Relaxed structures: Pm-3m KMgF3(100) on I4/mmm Ca4P2O(001)

5 cells of KMgF3(100) on 4 of Ca4P2O(001), with [02-1] along [010]; the film is strained by +1.5% and +1.5% in the plane and −0.6% along its normal. The learned potential PET-MAD placed the film on the substrate, for up to three pairs of terminations. DFT then relaxed up to 6 Å on each side of the interface, with the rest of the substrate held and the rest of the film rigid, and the same atoms of each slab alone.

The interface (48 Ca, 75 F, 25 K, 25 Mg, 12 O and 24 P atoms), relaxed in r2SCAN+rVV10:
209
Lattice="8.9659 0 0 0 8.9659 0 0 0 53.76" pbc="T T F"
Ca 0.003 0.005 6.82
Ca 4.485 0.005 6.82
Ca 0.003 4.488 6.82
Ca 4.485 4.488 6.82
P 2.236 2.239 7.269
P 6.719 2.239 7.269
P 2.236 6.722 7.269
P 6.719 6.722 7.269
Ca 4.48 2.241 9.333
Ca 8.963 2.241 9.333
O -0.001 4.481 9.289
Ca 2.239 4.482 9.33
O 4.482 4.481 9.289
Ca 6.722 4.482 9.33
Ca 4.48 6.724 9.333
Ca 8.963 6.724 9.333
O -0.001 8.964 9.289
Ca 2.239 8.965 9.33
O 4.482 8.964 9.289
Ca 6.722 8.965 9.33
P 2.241 2.241 11.389
P 6.724 2.241 11.389
P 2.241 6.724 11.389
P 6.724 6.724 11.389
Ca 0 0 11.949
Ca 4.483 0 11.949
Ca 0 4.483 11.949
Ca 4.483 4.483 11.949
Ca 2.241 2.241 14.252
Ca 6.724 2.241 14.252
Ca 2.241 6.724 14.252
Ca 6.724 6.724 14.252
P 0 0 14.812
P 4.483 0 14.812
P 0 4.483 14.812
P 4.483 4.483 14.812
Ca 2.241 0 16.853
Ca 6.724 0 16.853
Ca 0 2.241 16.853
O 2.241 2.241 16.853
Ca 4.483 2.241 16.853
O 6.724 2.241 16.853
Ca 2.241 4.483 16.853
Ca 6.724 4.483 16.853
Ca 0 6.724 16.853
O 2.241 6.724 16.853
Ca 4.483 6.724 16.853
O 6.724 6.724 16.853
P 0 0 18.894
P 4.483 0 18.894
P 0 4.483 18.894
P 4.483 4.483 18.894
Ca 2.241 2.241 19.453
Ca 6.724 2.241 19.453
Ca 2.241 6.724 19.453
Ca 6.724 6.724 19.453
Ca 0 0 21.756
Ca 4.483 0 21.756
Ca 0 4.483 21.756
Ca 4.483 4.483 21.756
P 2.241 2.241 22.316
P 6.724 2.241 22.316
P 2.241 6.724 22.316
P 6.724 6.724 22.316
Ca 8.95 2.214 24.314
Ca 4.5 2.272 24.32
Ca 2.211 4.506 24.316
Ca 2.27 8.944 24.319
O 4.501 0.041 24.41
O 8.947 4.444 24.407
O 4.443 4.502 24.41
Ca 6.696 4.513 24.43
Ca 8.926 6.696 24.43
Ca 4.521 6.754 24.417
O 0.04 8.948 24.405
Ca 6.754 8.931 24.421
P 2.245 2.251 26.311
P 6.713 6.717 26.323
P 6.748 2.219 26.513
P 2.232 6.736 26.512
Ca 4.596 0.305 26.935
Ca 8.864 4.179 26.949
Ca 4.171 4.616 26.944
Ca 0.298 8.882 26.94
Mg 2.245 2.27 28.907
F 3.194 0.395 29.005
F 0.366 1.331 29.007
F 4.122 3.237 28.996
F 1.288 4.15 28.997
F 7.796 4.901 29.043
F 8.575 7.837 29.032
F 5.654 8.611 29.04
F 4.864 5.696 29.051
Mg 7.422 0.594 29.22
Mg 6.017 3.998 29.246
Mg 0.537 6.059 29.223
Mg 3.941 7.465 29.245
F 6.718 2.293 29.733
F 2.237 6.764 29.733
F 2.245 2.28 31
K 8.624 3.222 31.148
K 6.726 6.773 31.106
K 1.294 8.663 31.148
F 7.604 0.327 31.154
K 4.827 1.342 31.152
F 5.834 4.253 31.167
K 3.174 4.866 31.152
F 0.276 5.88 31.156
F 4.202 7.651 31.167
F 3.111 0.485 33.081
Mg 7.602 0.487 33.113
F 0.44 1.413 33.078
Mg 2.24 2.283 33.083
F 6.722 2.286 33.077
F 4.038 3.156 33.081
F 1.367 4.082 33.078
Mg 5.842 4.085 33.118
Mg 0.439 5.888 33.114
F 2.238 6.767 33.077
Mg 4.037 7.647 33.118
F 7.63 4.966 33.161
F 4.919 5.86 33.165
F 8.524 7.676 33.157
F 5.814 8.571 33.161
F 7.618 0.492 35.081
K 4.928 1.389 35.081
F 2.239 2.285 35.081
K 8.515 3.182 35.081
F 5.825 4.078 35.081
K 3.135 4.975 35.081
F 0.446 5.872 35.081
K 6.722 6.768 35.081
F 4.032 7.665 35.081
K 1.342 8.561 35.081
F 3.135 0.492 37.044
Mg 7.618 0.492 37.044
F 0.446 1.389 37.044
Mg 2.239 2.285 37.044
F 6.722 2.285 37.044
F 4.032 3.182 37.044
F 1.342 4.078 37.044
Mg 5.825 4.078 37.044
F 7.618 4.975 37.044
Mg 0.446 5.872 37.044
F 4.928 5.872 37.044
F 2.239 6.768 37.044
Mg 4.032 7.665 37.044
F 8.515 7.665 37.044
F 5.825 8.561 37.044
F 7.618 0.492 39.007
K 4.928 1.389 39.007
F 2.239 2.285 39.007
K 8.515 3.182 39.007
F 5.825 4.078 39.007
K 3.135 4.975 39.007
F 0.446 5.872 39.007
K 6.722 6.768 39.007
F 4.032 7.665 39.007
K 1.342 8.561 39.007
F 3.135 0.492 40.971
Mg 7.618 0.492 40.971
F 0.446 1.389 40.971
Mg 2.239 2.285 40.971
F 6.722 2.285 40.971
F 4.032 3.182 40.971
F 1.342 4.078 40.971
Mg 5.825 4.078 40.971
F 7.618 4.975 40.971
Mg 0.446 5.872 40.971
F 4.928 5.872 40.971
F 2.239 6.768 40.971
Mg 4.032 7.665 40.971
F 8.515 7.665 40.971
F 5.825 8.561 40.971
F 7.617 0.493 42.941
K 4.927 1.386 42.925
F 2.238 2.286 42.941
K 8.514 3.179 42.925
F 5.824 4.079 42.941
K 3.134 4.972 42.925
F 0.445 5.872 42.941
K 6.721 6.766 42.925
F 4.031 7.665 42.941
K 1.341 8.559 42.925
F 3.136 0.493 44.901
Mg 7.616 0.492 44.919
F 0.445 1.388 44.901
Mg 2.236 2.285 44.919
F 6.722 2.286 44.901
F 4.032 3.181 44.901
F 1.342 4.079 44.901
Mg 5.823 4.078 44.919
F 7.618 4.974 44.901
Mg 0.443 5.872 44.919
F 4.929 5.872 44.901
F 2.239 6.768 44.901
Mg 4.03 7.665 44.919
F 8.515 7.665 44.901
F 5.825 8.561 44.901
K 4.93 1.389 46.788
K 8.517 3.182 46.788
K 3.137 4.975 46.788
K 6.723 6.769 46.788
K 1.344 8.562 46.788
F 7.615 0.493 46.882
F 2.236 2.286 46.882
F 5.822 4.08 46.882
F 0.443 5.873 46.882
F 4.029 7.666 46.882

The strained slab of Pm-3m KMgF3(100) alone (75 F, 25 K and 25 Mg atoms), relaxed in r2SCAN+rVV10:
125
Lattice="8.9659 0 0 0 8.9659 0 0 0 32" pbc="T T F"
F 3.133 0.499 7.117
F 0.446 1.396 7.12
F 6.72 2.292 7.114
F 4.031 3.19 7.12
F 1.339 4.084 7.117
F 7.618 4.982 7.119
F 4.926 5.878 7.116
F 2.239 6.776 7.118
F 8.512 7.671 7.116
F 5.825 8.568 7.12
Mg 7.618 0.499 7.226
Mg 2.239 2.293 7.226
Mg 5.825 4.086 7.226
Mg 0.445 5.879 7.226
Mg 4.032 7.672 7.226
K 4.93 1.397 9.091
K 8.519 3.189 9.091
K 3.135 4.982 9.089
K 6.722 6.775 9.094
K 1.344 8.57 9.093
F 7.618 0.5 9.153
F 2.238 2.293 9.153
F 5.825 4.085 9.153
F 0.446 5.878 9.153
F 4.031 7.671 9.153
F 3.135 0.498 11.111
Mg 7.619 0.499 11.121
F 0.447 1.395 11.111
Mg 2.24 2.292 11.121
F 6.722 2.291 11.112
F 4.033 3.188 11.112
F 1.342 4.084 11.111
Mg 5.826 4.085 11.121
F 7.619 4.982 11.112
Mg 0.446 5.878 11.121
F 4.929 5.878 11.111
F 2.239 6.775 11.112
Mg 4.033 7.671 11.121
F 8.515 7.671 11.111
F 5.826 8.568 11.111
F 7.62 0.499 13.085
K 4.93 1.395 13.085
F 2.241 2.292 13.085
K 8.517 3.189 13.085
F 5.827 4.085 13.085
K 3.137 4.982 13.085
F 0.447 5.878 13.085
K 6.723 6.775 13.085
F 4.034 7.672 13.085
K 1.344 8.568 13.085
F 3.137 0.499 15.048
Mg 7.62 0.499 15.048
F 0.447 1.395 15.048
Mg 2.241 2.292 15.048
F 6.723 2.292 15.048
F 4.034 3.189 15.048
F 1.344 4.085 15.048
Mg 5.827 4.085 15.048
F 7.62 4.982 15.048
Mg 0.447 5.878 15.048
F 4.93 5.878 15.048
F 2.241 6.775 15.048
Mg 4.034 7.672 15.048
F 8.517 7.672 15.048
F 5.827 8.568 15.048
F 7.62 0.499 17.011
K 4.93 1.395 17.011
F 2.241 2.292 17.011
K 8.517 3.189 17.011
F 5.827 4.085 17.011
K 3.137 4.982 17.011
F 0.447 5.878 17.011
K 6.723 6.775 17.011
F 4.034 7.672 17.011
K 1.344 8.568 17.011
F 3.137 0.499 18.974
Mg 7.62 0.499 18.974
F 0.447 1.395 18.974
Mg 2.241 2.292 18.974
F 6.723 2.292 18.974
F 4.034 3.189 18.974
F 1.344 4.085 18.974
Mg 5.827 4.085 18.974
F 7.62 4.982 18.974
Mg 0.447 5.878 18.974
F 4.93 5.878 18.974
F 2.241 6.775 18.974
Mg 4.034 7.672 18.974
F 8.517 7.672 18.974
F 5.827 8.568 18.974
F 7.619 0.499 20.945
K 4.929 1.393 20.929
F 2.24 2.292 20.945
K 8.515 3.186 20.929
F 5.826 4.086 20.945
K 3.136 4.979 20.929
F 0.447 5.879 20.945
K 6.722 6.772 20.929
F 4.033 7.672 20.945
K 1.343 8.566 20.929
F 3.138 0.499 22.905
Mg 7.618 0.499 22.923
F 0.447 1.395 22.904
Mg 2.238 2.292 22.923
F 6.724 2.293 22.905
F 4.034 3.188 22.904
F 1.344 4.086 22.905
Mg 5.825 4.085 22.923
F 7.62 4.981 22.904
Mg 0.445 5.878 22.923
F 4.931 5.879 22.905
F 2.24 6.774 22.904
Mg 4.032 7.671 22.923
F 8.517 7.672 22.905
F 5.827 8.567 22.904
K 4.932 1.396 24.791
K 8.518 3.189 24.791
K 3.139 4.982 24.791
K 6.725 6.775 24.791
K 1.346 8.569 24.791
F 7.617 0.5 24.886
F 2.237 2.293 24.886
F 5.824 4.086 24.886
F 0.444 5.879 24.886
F 4.031 7.673 24.886

The interface (48 Ca, 75 F, 25 K, 25 Mg, 12 O and 24 P atoms), relaxed in r2SCAN+rVV10:
209
Lattice="8.9659 0 0 0 8.9659 0 0 0 53.76" pbc="T T F"
Ca 0.003 0.005 6.715
Ca 4.485 0.005 6.715
Ca 0.003 4.488 6.715
Ca 4.485 4.488 6.715
P 2.236 2.239 7.164
P 6.719 2.239 7.164
P 2.236 6.722 7.164
P 6.719 6.722 7.164
Ca 4.48 2.241 9.228
Ca 8.963 2.241 9.228
O -0.001 4.481 9.185
Ca 2.239 4.482 9.226
O 4.482 4.481 9.185
Ca 6.722 4.482 9.226
Ca 4.48 6.724 9.228
Ca 8.963 6.724 9.228
O -0.001 8.964 9.185
Ca 2.239 8.965 9.226
O 4.482 8.964 9.185
Ca 6.722 8.965 9.226
P 2.241 2.241 11.285
P 6.724 2.241 11.285
P 2.241 6.724 11.285
P 6.724 6.724 11.285
Ca 0 0 11.844
Ca 4.483 0 11.844
Ca 0 4.483 11.844
Ca 4.483 4.483 11.844
Ca 2.241 2.241 14.148
Ca 6.724 2.241 14.148
Ca 2.241 6.724 14.148
Ca 6.724 6.724 14.148
P 0 0 14.707
P 4.483 0 14.707
P 0 4.483 14.707
P 4.483 4.483 14.707
Ca 2.241 0 16.748
Ca 6.724 0 16.748
Ca 0 2.241 16.748
O 2.241 2.241 16.748
Ca 4.483 2.241 16.748
O 6.724 2.241 16.748
Ca 2.241 4.483 16.748
Ca 6.724 4.483 16.748
Ca 0 6.724 16.748
O 2.241 6.724 16.748
Ca 4.483 6.724 16.748
O 6.724 6.724 16.748
P 0 0 18.789
P 4.483 0 18.789
P 0 4.483 18.789
P 4.483 4.483 18.789
Ca 2.241 2.241 19.348
Ca 6.724 2.241 19.348
Ca 2.241 6.724 19.348
Ca 6.724 6.724 19.348
Ca 0 0 21.652
Ca 4.483 0 21.652
Ca 0 4.483 21.652
Ca 4.483 4.483 21.652
P 2.241 2.241 22.211
P 6.724 2.241 22.211
P 2.241 6.724 22.211
P 6.724 6.724 22.211
Ca 2.207 0.023 24.197
Ca 2.276 4.461 24.2
Ca 8.944 6.691 24.199
Ca 4.505 6.761 24.198
O 4.439 0.026 24.311
Ca 6.691 0.029 24.34
Ca 8.936 2.209 24.34
Ca 4.512 2.276 24.343
O 0.044 4.46 24.313
O 4.508 4.529 24.316
Ca 6.758 4.454 24.343
O 8.941 8.924 24.308
P 2.243 6.728 26.245
P 2.237 2.243 26.326
P 6.729 6.726 26.326
P 6.724 2.236 26.351
Ca 4.106 0.099 26.822
Ca 0.373 4.396 26.821
Ca 4.578 4.868 26.823
Ca 8.874 8.602 26.819
F 3.535 0.287 29.158
F 0.95 4.235 29.158
F 4.75 5.453 29.159
F 8.697 8.038 29.157
K 0.351 1.646 29.339
K 4.123 2.882 29.338
K 7.346 4.875 29.343
K 6.111 8.647 29.334
K 2.24 6.747 29.382
F 6.723 2.279 29.5
F 2.24 2.266 31.087
F 6.722 6.756 31.087
Mg 3.192 0.428 31.186
Mg 1.29 4.104 31.186
F 3.078 4.933 31.22
Mg 4.885 5.801 31.186
F 0.422 5.912 31.218
F 4.055 7.588 31.222
Mg 8.561 7.702 31.186
F 1.402 8.567 31.219
F 7.655 0.482 31.355
F 4.935 1.338 31.356
Mg 6.723 2.272 31.363
F 8.513 3.199 31.361
F 5.794 4.06 31.362
F 3.119 0.471 33.191
K 0.48 1.374 33.223
K 4.002 3.164 33.224
F 1.363 4.067 33.192
K 7.618 4.991 33.225
F 4.925 5.874 33.192
K 2.241 6.752 33.217
F 8.522 7.631 33.191
K 5.829 8.514 33.223
F 6.723 2.268 33.269
Mg 3.137 0.476 35.181
F 7.62 0.476 35.181
F 4.93 1.373 35.181
F 2.241 2.269 35.181
Mg 6.723 2.269 35.181
F 8.517 3.166 35.181
Mg 1.344 4.063 35.181
F 5.827 4.063 35.181
F 3.137 4.959 35.181
F 0.447 5.856 35.181
Mg 4.93 5.856 35.181
F 6.723 6.752 35.181
F 4.034 7.649 35.181
Mg 8.517 7.649 35.181
F 1.344 8.546 35.181
F 3.137 0.476 37.144
K 0.447 1.373 37.144
F 6.723 2.269 37.144
K 4.034 3.166 37.144
F 1.344 4.063 37.144
K 7.62 4.959 37.144
F 4.93 5.856 37.144
K 2.241 6.752 37.144
F 8.517 7.649 37.144
K 5.827 8.546 37.144
Mg 3.137 0.476 39.107
F 7.62 0.476 39.107
F 4.93 1.373 39.107
F 2.241 2.269 39.107
Mg 6.723 2.269 39.107
F 8.517 3.166 39.107
Mg 1.344 4.063 39.107
F 5.827 4.063 39.107
F 3.137 4.959 39.107
F 0.447 5.856 39.107
Mg 4.93 5.856 39.107
F 6.723 6.752 39.107
F 4.034 7.649 39.107
Mg 8.517 7.649 39.107
F 1.344 8.546 39.107
F 3.137 0.476 41.07
K 0.447 1.373 41.07
F 6.723 2.269 41.07
K 4.034 3.166 41.07
F 1.344 4.063 41.07
K 7.62 4.959 41.07
F 4.93 5.856 41.07
K 2.241 6.752 41.07
F 8.517 7.649 41.07
K 5.827 8.546 41.07
Mg 3.138 0.476 43.034
F 7.616 0.474 43.044
F 4.929 1.373 43.043
F 2.237 2.267 43.044
Mg 6.725 2.27 43.034
F 8.515 3.166 43.043
Mg 1.345 4.063 43.034
F 5.823 4.06 43.044
F 3.136 4.959 43.043
F 0.444 5.854 43.044
Mg 4.931 5.856 43.034
F 6.722 6.752 43.043
F 4.03 7.647 43.044
Mg 8.518 7.649 43.034
F 1.342 8.546 43.043
F 3.136 0.476 45.001
F 6.723 2.27 45.001
F 1.343 4.063 45.001
F 4.93 5.856 45.001
F 8.516 7.649 45.001
K 0.445 1.372 45.058
K 4.032 3.165 45.058
K 7.618 4.958 45.058
K 2.239 6.751 45.058
K 5.825 8.544 45.058
Mg 3.134 0.476 46.928
Mg 6.72 2.269 46.928
Mg 1.341 4.063 46.928
Mg 4.927 5.856 46.928
Mg 8.514 7.649 46.928
F 7.613 0.474 47.034
F 4.928 1.374 47.033
F 2.234 2.267 47.034
F 8.514 3.167 47.033
F 5.82 4.06 47.034
F 3.135 4.96 47.033
F 0.441 5.854 47.034
F 6.721 6.753 47.033
F 4.027 7.647 47.034
F 1.341 8.546 47.033

The strained slab of Pm-3m KMgF3(100) alone (75 F, 25 K and 25 Mg atoms), relaxed in r2SCAN+rVV10:
125
Lattice="8.9659 0 0 0 8.9659 0 0 0 32" pbc="T T F"
F 3.138 0.48 7.12
F 6.724 2.274 7.12
F 1.345 4.067 7.12
F 4.931 5.86 7.12
F 8.517 7.653 7.12
K 0.45 1.377 7.213
K 4.037 3.17 7.213
K 7.623 4.963 7.213
K 2.243 6.756 7.213
K 5.83 8.549 7.213
Mg 3.138 0.48 9.076
F 7.621 0.48 9.102
F 4.932 1.376 9.102
F 2.242 2.273 9.102
Mg 6.725 2.273 9.076
F 8.518 3.17 9.102
Mg 1.345 4.067 9.076
F 5.828 4.066 9.102
F 3.139 4.963 9.102
F 0.449 5.86 9.102
Mg 4.932 5.86 9.076
F 6.725 6.756 9.102
F 4.035 7.653 9.102
Mg 8.518 7.653 9.076
F 1.345 8.549 9.102
F 3.139 0.48 11.059
K 0.45 1.377 11.073
F 6.725 2.273 11.059
K 4.037 3.17 11.073
F 1.345 4.067 11.059
K 7.623 4.963 11.073
F 4.932 5.86 11.059
K 2.244 6.756 11.073
F 8.518 7.653 11.059
K 5.83 8.55 11.073
Mg 3.139 0.48 13.029
F 7.622 0.48 13.029
F 4.932 1.377 13.029
F 2.243 2.273 13.029
Mg 6.726 2.273 13.029
F 8.519 3.17 13.029
Mg 1.346 4.067 13.029
F 5.829 4.067 13.029
F 3.139 4.963 13.029
F 0.449 5.86 13.029
Mg 4.932 5.86 13.029
F 6.726 6.756 13.029
F 4.036 7.653 13.029
Mg 8.519 7.653 13.029
F 1.346 8.55 13.029
F 3.139 0.48 14.993
K 0.449 1.377 14.993
F 6.726 2.273 14.993
K 4.036 3.17 14.993
F 1.346 4.067 14.993
K 7.622 4.963 14.993
F 4.932 5.86 14.993
K 2.243 6.756 14.993
F 8.519 7.653 14.993
K 5.829 8.55 14.993
Mg 3.139 0.48 16.956
F 7.622 0.48 16.956
F 4.932 1.377 16.956
F 2.243 2.273 16.956
Mg 6.726 2.273 16.956
F 8.519 3.17 16.956
Mg 1.346 4.067 16.956
F 5.829 4.067 16.956
F 3.139 4.963 16.956
F 0.449 5.86 16.956
Mg 4.932 5.86 16.956
F 6.726 6.756 16.956
F 4.036 7.653 16.956
Mg 8.519 7.653 16.956
F 1.346 8.55 16.956
F 3.139 0.48 18.919
K 0.449 1.377 18.919
F 6.726 2.273 18.919
K 4.036 3.17 18.919
F 1.346 4.067 18.919
K 7.622 4.963 18.919
F 4.932 5.86 18.919
K 2.243 6.756 18.919
F 8.519 7.653 18.919
K 5.829 8.55 18.919
Mg 3.14 0.48 20.883
F 7.619 0.478 20.892
F 4.931 1.377 20.892
F 2.239 2.271 20.892
Mg 6.727 2.274 20.883
F 8.517 3.17 20.892
Mg 1.347 4.067 20.883
F 5.825 4.064 20.892
F 3.138 4.963 20.892
F 0.446 5.857 20.892
Mg 4.934 5.86 20.883
F 6.724 6.756 20.892
F 4.032 7.651 20.892
Mg 8.52 7.653 20.883
F 1.345 8.55 20.892
F 3.139 0.48 22.849
F 6.725 2.274 22.849
F 1.345 4.067 22.849
F 4.932 5.86 22.849
F 8.518 7.653 22.849
K 0.448 1.376 22.907
K 4.034 3.169 22.907
K 7.62 4.962 22.907
K 2.241 6.755 22.907
K 5.827 8.548 22.907
Mg 3.136 0.48 24.777
Mg 6.723 2.273 24.777
Mg 1.343 4.067 24.777
Mg 4.929 5.86 24.777
Mg 8.516 7.653 24.777
F 7.615 0.478 24.883
F 4.93 1.378 24.881
F 2.236 2.271 24.883
F 8.516 3.171 24.881
F 5.822 4.064 24.883
F 3.137 4.964 24.881
F 0.443 5.857 24.883
F 6.723 6.757 24.881
F 4.029 7.651 24.883
F 1.343 8.55 24.881
